Relaxed crystal structures

Mn2O(BO3) (P21/c), relaxed in HSE06:
{"group": "P2_1/c", "cell": {"a": 3.273, "b": 9.509, "c": 9.768, "beta": 108.54}, "sites": [["Mn", "4e", 0.1043, 0.0959, 0.329], ["Mn", "4e", 0.272, 0.6158, 0.5583], ["B", "4e", 0.4514, 0.1723, 0.6376], ["O", "4e", 0.1027, 0.5098, 0.3878], ["O", "4e", 0.385, 0.2475, 0.511], ["O", "4e", 0.3566, 0.0338, 0.6284], ["O", "4e", 0.3938, 0.7376, 0.7293]]}

Na2Mn3O7 (P-1), relaxed in HSE06:
{"group": "P-1", "cell": {"a": 6.724, "b": 6.743, "c": 7.509, "alpha": 103.2, "beta": 109.38, "gamma": 111.96}, "sites": [["Na", "2i", 0.1665, 0.1746, 0.4392], ["Na", "2i", 0.2378, 0.3141, 0.025], ["Mn", "2i", 0.1418, 0.64, 0.4186], ["Mn", "2i", 0.2785, 0.7804, 0.8588], ["Mn", "2i", 0.4222, 0.9199, 0.2787], ["O", "2i", 0.0459, 0.3567, 0.2239], ["O", "2i", 0.1149, 0.8015, 0.2549], ["O", "2i", 0.1879, 0.512, 0.6351], ["O", "2i", 0.239, 0.9126, 0.6524], ["O", "2i", 0.3691, 0.6836, 0.0648], ["O", "2i", 0.3781, 0.0548, 0.0849], ["O", "2i", 0.4692, 0.7928, 0.481]]}

NiMnSiO4 (Pnma), relaxed in HSE06:
{"group": "Pnma", "cell": {"a": 10.553, "b": 6.101, "c": 4.758}, "sites": [["Ni", "4a", 0, 0, 0], ["Mn", "4c", 0.2224, 0.25, 0.4836], ["Si", "4c", 0.412, 0.25, 0.9197], ["O", "4c", 0.0532, 0.25, 0.732], ["O", "4c", 0.4143, 0.25, 0.2596], ["O", "8d", 0.1558, 0.536, 0.2764]]}
